Relaxed structures from a DFT study of Ga on P's site at the perfect screw dislocation in InP (F-43m)

They can include metastable forms and reference structures, such as a clean host or a free molecule. Learned potentials proposed many of the starting structures, and made any amorphous part.

The defect in the dipole's cell (GaIn288P287), relaxed in r2SCAN:
576
Lattice="22.1075 -20.4519 2.0873 21.4886 20.4519 -2.0897 0 0 16.707" pbc="T T T"
In 31.319 10.652 -1.03
P 14.401 9.712 -0.785
P 28.888 9.876 -0.792
In 14.394 7.158 -0.694
P 26.489 6.434 -0.593
P 21.649 9.806 -0.563
In 16.805 10.587 -0.628
In 24.058 10.681 -0.608
P 16.804 13.144 -0.599
In 26.458 14.118 -0.643
P 19.254 6.374 -0.532
In 21.66 7.249 -0.512
P 24.05 13.24 -0.541
In 19.207 14.023 -0.509
In 19.288 3.822 -0.37
P 19.186 16.577 -0.353
In 21.583 17.463 -0.333
In 17.107 0.404 -0.039
In 42.369 0.418 0.013
In 24.18 0.455 -0.048
P 21.496 20.009 -0.039
In 6.023 0.501 0.099
P 26.759 -3.798 0.425
In 14.702 -3.074 0.411
In 31.401 0.438 0.393
P 5.917 3.039 0.409
In 37.337 3.746 0.406
In 29.174 -2.916 0.534
P 34.891 2.846 0.52
P 12.349 -4.044 0.733
In 8.327 3.848 0.677
In 12.286 -6.561 0.811
P 8.328 6.414 0.785
P 31.627 -7.223 0.872
In 32.529 7.186 0.886
P 10.749 9.772 1.027
P 32.541 9.76 1.008
In 10.746 7.207 1.138
P 9.837 -7.242 1.176
In 34.028 -6.387 1.25
In 29.947 3.913 1.312
P 30.088 6.471 1.267
In 13.174 10.577 1.261
In 27.684 10.719 1.329
P 33.988 -3.798 1.355
P 13.235 2.888 1.383
P 15.62 6.332 1.43
P 27.691 13.279 1.412
P 11.153 -0.612 1.518
In 18.028 7.199 1.54
In 25.278 7.282 1.503
P 18.021 9.757 1.475
P 25.276 9.843 1.469
In 20.428 10.632 1.527
In 15.58 13.999 1.472
P 4.943 -3.776 1.636
In 36.422 -3.032 1.633
In 7.343 -2.872 1.556
In 15.633 3.774 1.592
P 22.873 6.406 1.585
P 20.417 13.189 1.577
In 22.822 14.066 1.566
P 20.502 2.964 1.748
P 27.615 2.999 1.705
In 22.903 3.85 1.742
P 22.791 16.619 1.738
P 36.238 -0.481 1.964
In 13.463 0.38 2.005
In 27.703 0.438 2.013
P 18.206 -0.47 2.117
P 25.331 -0.431 2.087
In 20.599 0.419 2.072
In 38.678 0.382 2.07
In 2.384 0.46 2.071
P 7.24 -0.351 2.164
P 20.799 -17.486 2.388
In 23.201 -16.597 2.401
P 23.097 -3.844 2.399
In 18.283 -3.02 2.387
P 15.884 -3.899 2.523
In 25.498 -2.964 2.461
P 38.607 2.924 2.455
In 4.716 3.878 2.514
P 23.175 -14.043 2.556
In 18.312 -13.268 2.588
In 25.584 -13.176 2.64
In 20.726 -9.83 2.608
P 20.721 -7.272 2.558
In 23.127 -6.397 2.571
P 15.896 -14.143 2.688
P 18.316 -10.707 2.658
P 25.584 -10.615 2.671
P 28.001 -7.182 2.73
In 15.889 -6.456 2.659
P 30.455 -3.762 2.733
In 11.038 -3.018 2.693
In 27.993 -9.741 2.818
P 9.557 3.125 2.837
In 33.716 3.76 2.783
In 13.473 -9.872 2.868
P 13.484 -7.314 2.912
In 30.423 -6.336 2.92
P 33.762 6.329 2.929
In 9.487 0.589 3.085
In 31.326 10.658 3.136
P 35.287 -7.32 3.313
In 8.625 -6.327 3.31
In 31.264 0.555 3.276
P 11.986 6.343 3.278
P 31.285 3.107 3.363
In 11.993 3.772 3.397
In 28.892 7.302 3.39
P 14.384 9.754 3.395
P 28.898 9.862 3.392
P 8.663 -3.753 3.509
In 32.825 -3.021 3.54
In 14.397 7.191 3.486
In 16.799 10.602 3.547
In 26.454 14.108 3.53
P 19.244 6.354 3.646
P 26.484 6.444 3.593
P 21.645 9.794 3.614
In 24.052 10.671 3.569
P 16.79 13.161 3.574
P 24.048 13.229 3.633
P 37.676 -3.895 3.693
P 16.859 2.914 3.728
In 21.65 7.236 3.667
In 19.197 14.033 3.668
In 40.075 -3.016 3.829
In 3.702 -2.944 3.769
In 19.267 3.797 3.81
In 26.46 3.891 3.776
P 19.167 16.59 3.826
In 21.568 17.474 3.849
P 24.077 2.998 3.868
P 39.994 -0.465 4.09
P 29.003 -0.374 4.11
In 16.9 0.377 4.142
In 42.386 0.422 4.145
P 21.462 20.022 4.146
P 3.536 -0.41 4.15
P 21.807 -0.448 4.175
In 35.242 0.376 4.216
In 5.909 0.458 4.239
In 24.184 0.452 4.165
P 14.461 -0.491 4.25
P 24.422 -17.447 4.468
In 19.54 -16.652 4.486
P 19.495 -3.879 4.485
In 21.893 -2.994 4.469
In 21.947 -13.215 4.648
In 19.514 -6.432 4.643
P 26.733 -3.795 4.599
In 14.634 -3.037 4.585
P 5.944 3.02 4.586
In 37.405 3.776 4.607
P 19.537 -14.095 4.661
P 26.798 -14.019 4.734
P 21.946 -10.657 4.699
In 24.357 -9.784 4.745
P 17.11 -7.308 4.732
P 24.353 -7.225 4.679
In 29.133 -2.895 4.691
In 14.69 -13.291 4.816
In 17.108 -9.864 4.76
In 26.763 -6.352 4.785
P 32.954 -0.634 4.775
P 35.002 2.891 4.784
In 29.207 -13.171 4.926
P 14.702 -10.736 4.914
P 29.206 -10.616 4.923
P 12.194 -3.781 4.881
In 8.328 3.963 4.898
In 12.228 -6.376 4.978
P 8.315 6.496 4.975
P 31.635 -7.255 5.051
In 32.533 7.211 5.069
In 31.628 -9.813 5.161
P 10.751 9.786 5.207
P 32.54 9.776 5.184
In 10.754 7.224 5.312
P 9.831 -7.223 5.353
In 34.083 -6.571 5.413
P 30.118 6.416 5.437
P 34.143 -4.054 5.494
In 30.113 3.847 5.544
In 13.173 10.587 5.476
In 27.675 10.713 5.497
P 13.22 2.825 5.596
P 15.613 6.308 5.6
P 18.019 9.752 5.644
P 25.269 9.841 5.649
P 27.674 13.267 5.591
In 7.365 -2.919 5.707
In 18.021 7.19 5.716
In 25.27 7.283 5.685
In 20.427 10.63 5.7
P 20.421 13.19 5.746
In 15.581 13.985 5.667
In 22.828 14.072 5.738
P 4.95 -3.791 5.806
In 36.494 -3.078 5.808
P 27.706 3.039 5.848
In 15.623 3.743 5.78
P 22.866 6.406 5.766
P 20.486 2.961 5.932
In 22.879 3.852 5.938
P 22.804 16.629 5.903
In 9.464 0.551 6.036
P 18.196 -0.483 6.216
P 36.569 -0.535 6.163
In 20.579 0.414 6.214
In 38.9 0.401 6.249
In 27.807 0.5 6.17
P 7.122 -0.413 6.292
P 25.411 -0.401 6.27
In 2.368 0.461 6.28
In 13.362 0.342 6.437
P 20.788 -17.485 6.543
In 18.267 -3.027 6.546
In 23.192 -16.603 6.564
P 23.112 -3.83 6.587
In 25.514 -2.94 6.649
P 38.679 2.929 6.634
P 23.175 -14.049 6.726
P 20.729 -7.261 6.742
P 15.871 -3.912 6.656
In 4.712 3.879 6.661
In 18.324 -13.25 6.77
In 25.583 -13.177 6.816
P 18.323 -10.691 6.842
P 25.578 -10.621 6.845
In 20.733 -9.819 6.789
In 15.886 -6.466 6.818
In 23.137 -6.386 6.752
P 15.915 -14.119 6.881
P 27.986 -7.21 6.9
P 30.412 -3.806 6.871
In 13.473 -9.868 7.007
In 27.992 -9.768 6.989
P 13.473 -7.31 7.008
P 32.962 -0.635 7.03
P 9.544 2.985 6.966
In 33.735 3.774 6.983
In 30.402 -6.364 7.082
In 11.044 -3.129 7.124
P 33.761 6.344 7.111
In 31.317 10.648 7.316
P 11.97 6.335 7.449
In 8.605 -6.352 7.497
In 32.845 -3.154 7.472
In 11.942 3.77 7.547
In 28.891 7.303 7.526
P 35.277 -7.31 7.567
P 11.155 -0.613 7.607
P 31.345 2.984 7.604
P 14.402 9.709 7.564
P 28.892 9.856 7.553
P 8.614 -3.793 7.72
In 14.394 7.155 7.658
In 16.806 10.586 7.724
In 24.055 10.683 7.749
In 26.455 14.124 7.707
P 19.254 6.374 7.826
P 26.49 6.435 7.764
In 21.659 7.249 7.849
P 21.647 9.807 7.793
P 16.805 13.143 7.753
P 24.048 13.242 7.813
In 19.207 14.023 7.844
P 37.674 -3.914 7.912
In 3.716 -2.927 7.936
P 16.894 2.931 7.917
In 26.51 3.88 7.944
In 40.068 -3.025 8.025
P 24.11 3.003 8.035
In 19.29 3.822 8.001
P 19.187 16.577 8
In 21.584 17.465 8.021
In 35.168 0.331 8.141
P 39.999 -0.48 8.349
P 3.619 -0.389 8.325
P 21.773 -0.436 8.344
P 28.934 -0.413 8.315
In 17.109 0.403 8.319
In 24.166 0.454 8.314
P 21.498 20.011 8.315
P 14.776 -0.534 8.404
In 42.38 0.42 8.362
In 6.022 0.502 8.451
P 24.415 -17.442 8.638
In 21.878 -2.982 8.641
In 31.273 0.562 8.579
In 19.586 -16.63 8.667
P 19.477 -3.865 8.658
P 19.558 -14.079 8.836
In 21.964 -13.207 8.822
In 19.505 -6.421 8.819
P 26.752 -3.801 8.777
In 14.702 -3.075 8.765
P 5.914 3.04 8.761
In 37.421 3.755 8.763
P 26.802 -14.017 8.91
P 21.956 -10.651 8.875
In 17.101 -9.851 8.94
In 24.365 -9.781 8.923
P 17.096 -7.291 8.912
P 24.36 -7.224 8.857
In 29.166 -2.924 8.882
P 35.025 2.828 8.924
In 14.688 -13.261 8.996
In 26.77 -6.356 8.96
In 8.325 3.847 9.029
In 29.205 -13.148 9.135
P 14.684 -10.696 9.092
P 29.211 -10.594 9.112
P 12.349 -4.045 9.087
P 8.327 6.413 9.137
P 31.631 -7.225 9.225
In 12.285 -6.563 9.164
In 31.639 -9.793 9.343
In 32.556 7.238 9.254
P 10.748 9.77 9.381
P 32.551 9.799 9.367
P 9.837 -7.245 9.527
In 10.745 7.205 9.491
In 34.031 -6.388 9.602
P 30.117 6.506 9.596
In 13.176 10.569 9.61
P 33.997 -3.797 9.708
P 13.233 2.888 9.738
In 30.131 3.972 9.67
In 27.685 10.727 9.664
P 15.618 6.333 9.784
P 18.019 9.759 9.829
P 25.28 9.844 9.823
P 27.692 13.286 9.757
In 15.583 13.993 9.828
In 7.342 -2.871 9.908
P 11.153 -0.612 9.87
In 15.63 3.775 9.948
P 22.88 6.407 9.944
In 18.026 7.202 9.895
In 25.285 7.284 9.859
In 20.425 10.635 9.882
P 20.416 13.192 9.932
In 22.821 14.069 9.92
P 4.941 -3.771 9.988
In 36.438 -3.052 9.984
P 27.759 3.02 10.013
P 20.523 2.971 10.118
In 22.931 3.852 10.126
P 22.789 16.622 10.093
P 36.276 -0.507 10.312
P 25.345 -0.413 10.442
In 13.463 0.38 10.359
In 20.608 0.425 10.437
In 38.708 0.379 10.423
In 2.385 0.462 10.425
In 27.718 0.457 10.365
P 18.214 -0.464 10.476
P 7.238 -0.35 10.517
P 20.817 -17.483 10.724
In 23.214 -16.593 10.746
In 18.289 -3.013 10.744
P 23.105 -3.834 10.752
In 25.507 -2.95 10.814
P 38.686 2.922 10.798
P 23.179 -14.04 10.907
In 18.329 -13.257 10.943
P 20.727 -7.264 10.91
In 23.133 -6.387 10.924
P 15.889 -3.89 10.879
In 4.715 3.879 10.868
P 15.919 -14.134 11.041
In 25.587 -13.172 10.993
P 18.326 -10.697 11.01
P 25.587 -10.612 11.024
In 20.734 -9.821 10.961
In 15.895 -6.445 11.014
In 11.04 -3.016 11.045
P 28.003 -7.179 11.084
P 30.462 -3.761 11.077
In 33.79 3.778 11.091
In 13.487 -9.852 11.226
In 27.995 -9.739 11.171
P 9.553 3.125 11.19
P 13.49 -7.298 11.267
In 30.426 -6.335 11.271
P 33.789 6.35 11.282
In 9.486 0.589 11.438
In 31.29 0.614 11.534
In 31.333 10.686 11.492
P 11.984 6.343 11.631
P 35.292 -7.331 11.659
In 8.627 -6.322 11.659
P 31.37 3.161 11.737
In 11.989 3.772 11.75
In 28.891 7.348 11.7
P 14.383 9.753 11.749
P 28.903 9.897 11.73
In 14.394 7.191 11.84
P 8.664 -3.749 11.86
In 32.836 -3.027 11.892
P 26.51 6.442 11.942
In 16.797 10.602 11.902
In 24.054 10.674 11.921
P 16.789 13.161 11.932
In 26.456 14.108 11.88
P 19.245 6.358 12
In 21.651 7.241 12.02
P 21.646 9.798 11.967
P 24.049 13.231 11.986
In 19.196 14.033 12.025
P 37.682 -3.904 12.051
In 3.701 -2.942 12.124
P 16.86 2.919 12.082
In 26.605 3.885 12.123
In 40.079 -3.021 12.185
P 24.183 3.017 12.228
In 19.268 3.801 12.165
P 19.165 16.589 12.185
In 21.566 17.474 12.206
P 29.05 -0.352 12.441
P 40.002 -0.47 12.452
P 3.533 -0.408 12.506
P 21.837 -0.431 12.535
In 16.902 0.383 12.497
In 42.392 0.422 12.503
In 24.221 0.468 12.532
P 21.46 20.021 12.507
P 14.463 -0.485 12.605
In 35.271 0.33 12.55
In 5.907 0.459 12.593
P 24.422 -17.445 12.822
In 19.597 -16.644 12.836
P 19.509 -3.866 12.839
In 21.908 -2.98 12.824
In 14.638 -3.03 12.939
P 5.941 3.021 12.942
In 37.501 3.789 12.933
P 19.554 -14.088 13.015
In 21.96 -13.206 13.002
P 24.36 -7.215 13.032
In 19.525 -6.421 12.997
P 26.748 -3.779 12.95
In 29.151 -2.879 13.036
P 35.126 2.863 13.026
P 26.798 -14.019 13.088
P 21.954 -10.648 13.052
In 17.122 -9.852 13.113
In 24.364 -9.775 13.099
P 17.121 -7.296 13.086
In 26.77 -6.339 13.138
P 32.952 -0.627 13.082
In 14.715 -13.277 13.165
P 12.197 -3.77 13.235
In 29.207 -13.172 13.279
P 14.718 -10.722 13.267
P 29.205 -10.617 13.276
In 12.233 -6.362 13.332
In 8.325 3.963 13.252
P 8.314 6.495 13.329
P 31.633 -7.257 13.403
In 32.582 7.266 13.425
In 31.627 -9.815 13.514
P 32.561 9.821 13.538
P 10.75 9.786 13.561
P 9.834 -7.2 13.708
In 10.753 7.224 13.667
In 34.086 -6.592 13.757
P 34.156 -4.079 13.83
P 30.13 6.586 13.776
In 13.172 10.586 13.831
In 27.676 10.716 13.849
P 13.217 2.826 13.948
In 30.289 4.082 13.922
P 27.675 13.27 13.943
P 15.611 6.311 13.954
In 25.281 7.281 14.03
P 18.018 9.754 13.998
P 25.272 9.839 13.998
In 15.577 13.986 14.024
In 7.366 -2.918 14.06
In 15.618 3.746 14.131
P 22.874 6.41 14.112
In 18.019 7.193 14.068
In 20.426 10.632 14.054
P 20.422 13.191 14.101
In 22.829 14.071 14.092
P 4.951 -3.791 14.158
In 36.496 -3.084 14.166
P 27.884 3.072 14.234
P 20.506 2.968 14.274
In 22.906 3.855 14.268
P 22.805 16.628 14.258
In 9.464 0.552 14.39
P 36.568 -0.543 14.529
In 27.895 0.516 14.534
P 18.205 -0.476 14.568
P 7.122 -0.412 14.645
P 25.475 -0.371 14.63
In 20.589 0.421 14.565
In 38.896 0.4 14.604
In 2.366 0.459 14.639
In 13.359 0.344 14.791
P 20.8 -17.485 14.912
In 23.2 -16.603 14.925
P 23.132 -3.814 14.941
In 18.275 -3.02 14.899
P 15.878 -3.902 15.009
In 25.537 -2.918 15.003
P 38.671 2.927 15.009
In 4.71 3.878 15.02
P 23.178 -14.047 15.083
In 18.338 -13.24 15.123
In 20.742 -9.81 15.143
P 20.739 -7.251 15.095
In 23.147 -6.373 15.106
In 33.766 3.687 15.07
P 15.931 -14.111 15.232
In 25.585 -13.176 15.171
P 18.333 -10.683 15.196
P 25.579 -10.62 15.199
In 15.897 -6.455 15.172
P 30.411 -3.806 15.223
In 27.992 -9.767 15.343
P 27.984 -7.21 15.252
P 32.964 -0.693 15.339
P 9.543 2.986 15.32
In 13.493 -9.843 15.359
P 13.484 -7.29 15.362
In 30.398 -6.363 15.434
P 33.751 6.279 15.444
In 11.044 -3.125 15.478
In 32.858 -3.192 15.804
P 11.97 6.336 15.803
P 35.274 -7.312 15.922
In 8.605 -6.346 15.854
In 11.942 3.771 15.901
In 28.882 7.329 15.92
P 11.153 -0.61 15.963
P 8.614 -3.788 16.076
Ga 31.384 2.86 16.061
P 37.667 -3.912 16.276
In 3.718 -2.931 16.291
P 16.892 2.932 16.262
In 26.522 3.875 16.268
In 40.061 -3.023 16.383
P 24.116 3.004 16.368
In 35.128 0.335 16.481
P 39.986 -0.478 16.711
P 3.621 -0.393 16.681
P 21.783 -0.434 16.692
P 28.995 -0.395 16.701
P 14.775 -0.533 16.756
P 24.413 -17.444 17.002
In 19.582 -16.633 17.034
P 19.48 -3.866 17.01
In 21.883 -2.982 16.992
P 19.556 -14.081 17.193
In 21.963 -13.208 17.178
P 21.956 -10.652 17.23
P 24.361 -7.223 17.211
In 19.506 -6.423 17.173
P 26.801 -14.017 17.266
In 14.672 -13.277 17.344
In 17.098 -9.857 17.293
In 24.365 -9.78 17.278
P 17.097 -7.295 17.265
In 26.772 -6.354 17.313
P 14.68 -10.707 17.441
In 29.204 -13.148 17.49
P 29.21 -10.594 17.466
In 31.638 -9.791 17.697
